Relaxed point defects in HfNi6Si4 (P-6m2)

Each is one defect in a periodic cell, named by the atoms that it adds and removes. Nearby atoms may have rearranged, and its site needn't be the most stable one. Unless it was free, the lattice is the bulk crystal's, which may come from another functional.

One Hf vacancy (Hf5Ni36Si24), relaxed in r2SCAN:
65
Lattice="3.2617 -5.6494 7.1333 -6.5234 0 7.1333 -3.2617 -5.6494 -7.1333" pbc="T T T"
Hf -3.262 -5.649 -3.611
Si -3.256 -7.826 -1.802
Ni -5.225 -6.793 -1.791
Ni -1.289 -6.778 -1.791
Si -5.149 -4.566 -1.802
Si -1.38 -4.556 -1.802
Ni -3.271 -3.377 -1.791
Ni -1.98 -8.633 -0.005
Si 0 -7.513 0
Hf -3.262 -5.649 0
Ni -6.486 -5.267 -0.005
Ni 0 -5.248 0
Ni -5.24 -3.025 0
Ni -1.319 -3.048 -0.005
Si -3.278 -1.893 0
Si -1.814 -10.257 1.696
Si -7.976 -4.599 1.696
Si 0.005 -2.092 1.696
Ni -0.005 -8.988 1.784
Si -3.264 -7.84 1.793
Ni -7.781 -6.801 1.784
Ni -5.223 -6.784 1.785
Ni -1.299 -6.781 1.785
Si -5.157 -4.553 1.793
Si -1.364 -4.556 1.793
Ni -3.264 -3.384 1.785
Ni -1.999 -1.16 1.784
Ni -1.969 -8.686 3.549
Ni -6.537 -5.251 3.549
Ni -1.278 -3.012 3.549
Ni -3.262 -10.909 3.567
Ni -4.554 -8.686 3.585
Si -6.519 -7.53 3.567
Si -0.005 -7.53 3.567
Hf -3.262 -5.649 3.567
Ni 0.014 -5.251 3.585
Ni -7.817 -3.019 3.567
Ni -5.245 -3.012 3.585
Ni 1.293 -3.019 3.567
Si -3.262 -1.888 3.567
Ni -6.518 -8.988 5.349
Si -3.26 -7.84 5.34
Ni -5.225 -6.781 5.349
Ni -1.3 -6.784 5.349
Ni 1.258 -6.801 5.349
Si -5.159 -4.556 5.34
Si -1.366 -4.553 5.34
Ni -3.26 -3.384 5.349
Ni -4.525 -1.16 5.349
Si -4.709 -10.257 5.437
Si 1.453 -4.599 5.437
Si -6.528 -2.092 5.437
Ni -4.543 -8.633 7.138
Hf -3.262 -5.649 7.133
Ni -0.037 -5.267 7.138
Ni -5.205 -3.048 7.138
Ni -1.283 -3.025 7.133
Si -3.245 -1.893 7.133
Si -3.268 -7.826 8.935
Ni -5.234 -6.778 8.924
Ni -1.298 -6.793 8.924
Si -5.143 -4.556 8.935
Si -1.374 -4.566 8.935
Ni -3.253 -3.377 8.924
Hf -3.262 -5.649 10.744

One Ni vacancy (Hf6Ni35Si24), relaxed in r2SCAN:
65
Lattice="3.2617 -5.6494 7.1333 -6.5234 0 7.1333 -3.2617 -5.6494 -7.1333" pbc="T T T"
Hf -3.275 -5.643 -3.574
Si -3.257 -7.84 -1.798
Ni -5.224 -6.797 -1.775
Ni -1.293 -6.779 -1.779
Si -5.149 -4.576 -1.763
Si -1.375 -4.55 -1.802
Ni -3.269 -3.374 -1.793
Hf -0.009 -11.29 0.004
Ni -4.53 -8.666 0.017
Ni -1.973 -8.674 -0.007
Si -6.504 -7.538 0.005
Hf -3.225 -5.677 0.002
Ni -6.532 -5.261 0.013
Ni -5.232 -3.025 0.012
Ni -1.288 -3.035 0.002
Si -3.257 -1.898 -0.001
Si -0.067 -7.488 0.051
Si -1.91 -10.198 1.787
Ni -0.034 -9.001 1.783
Si -3.105 -7.757 1.789
Ni -7.812 -6.782 1.78
Ni -5.191 -6.805 1.788
Si -1.358 -4.732 1.777
Si -7.916 -4.55 1.786
Si -5.131 -4.57 1.783
Ni -3.226 -3.4 1.778
Si -0.001 -2.191 1.78
Ni -1.965 -1.142 1.778
Si -0.072 -7.497 3.516
Ni -1.284 -3.043 3.549
Ni -3.268 -10.922 3.575
Ni -4.539 -8.666 3.565
Ni -1.978 -8.682 3.589
Si -6.508 -7.529 3.568
Hf -3.22 -5.668 3.564
Ni -6.52 -5.256 3.555
Ni 0.002 -5.253 3.573
Ni -7.845 -3 3.555
Ni -5.233 -3.011 3.554
Ni 1.306 -3.013 3.563
Si -3.247 -1.897 3.561
Ni -1.299 -6.79 5.346
Ni 1.278 -6.791 5.331
Si -5.135 -4.552 5.33
Si 1.382 -4.564 5.35
Ni -3.249 -3.376 5.342
Si -6.532 -2.177 5.346
Ni -4.554 -1.137 5.35
Si -4.642 -10.202 5.354
Ni -6.527 -9.01 5.369
Si -3.27 -7.832 5.369
Ni -5.236 -6.781 5.36
Si -1.362 -4.558 5.365
Ni -4.586 -8.654 7.145
Hf -3.274 -5.642 7.141
Ni 0 -5.274 7.137
Ni -6.517 -5.244 7.111
Ni -5.222 -3.008 7.125
Si -3.279 -7.818 8.914
Ni -5.268 -6.769 8.917
Ni -1.294 -6.792 8.92
Si -1.364 -4.553 8.92
Si -5.17 -4.546 8.913
Ni -3.255 -3.377 8.922
Hf -3.274 -5.646 10.696

One Si vacancy (Hf6Ni36Si23), relaxed in r2SCAN:
65
Lattice="3.2617 -5.6494 7.1333 -6.5234 0 7.1333 -3.2617 -5.6494 -7.1333" pbc="T T T"
Hf -3.257 -5.642 -3.567
Si -3.268 -7.815 -1.77
Ni -5.239 -6.78 -1.786
Ni -1.3 -6.8 -1.754
Si -5.163 -4.551 -1.774
Si -1.391 -4.575 -1.765
Ni -3.269 -3.372 -1.78
Ni -1.975 -8.664 0.014
Si -6.51 -7.508 0.014
Hf -9.772 -5.643 0.009
Ni -6.536 -5.254 -0.023
Ni -0.009 -5.26 0.011
Ni -1.294 -3.011 0
Si -3.279 -1.896 0.005
Hf -3.332 -5.615 0.057
Si -1.876 -10.208 1.783
Ni 0.032 -9.043 1.784
Si -3.297 -7.805 1.784
Ni -7.793 -6.772 1.785
Ni -1.29 -6.788 1.783
Ni -5.228 -6.698 1.793
Si -7.796 -4.547 1.787
Si -1.413 -4.541 1.782
Ni -3.337 -3.422 1.773
Si 0.008 -2.173 1.785
Ni -1.969 -1.139 1.781
Hf -3.326 -5.606 3.509
Ni -3.259 -10.917 3.56
Ni -4.563 -8.672 3.566
Ni -1.973 -8.661 3.556
Si -6.52 -7.511 3.562
Si 0.012 -7.536 3.557
Ni -6.551 -5.261 3.607
Ni -0.008 -5.257 3.553
Ni -7.81 -3.027 3.578
Ni -5.241 -3.012 3.59
Ni -1.292 -3.008 3.571
Ni 1.298 -3.019 3.569
Si -3.276 -1.907 3.553
Si -4.631 -10.214 5.347
Ni -6.521 -9.027 5.345
Si -3.257 -7.807 5.332
Ni -5.237 -6.782 5.347
Ni -1.285 -6.773 5.321
Si -5.164 -4.552 5.341
Si -1.389 -4.561 5.337
Si 1.374 -4.559 5.35
Ni -4.549 -1.14 5.35
Ni 1.295 -6.787 5.355
Ni -3.272 -3.372 5.353
Si -6.517 -2.181 5.353
Ni -4.545 -8.671 7.122
Ni -1.981 -8.645 7.093
Si -6.514 -7.541 7.143
Hf -3.266 -5.657 7.134
Ni 0.001 -5.264 7.131
Ni -5.222 -3.018 7.14
Ni -1.303 -3.026 7.129
Si -3.222 -7.923 8.913
Ni -5.199 -6.805 8.916
Ni -1.294 -6.813 8.915
Si -5.144 -4.57 8.917
Si -1.376 -4.57 8.915
Ni -3.26 -3.374 8.919
Hf -3.261 -5.664 10.691
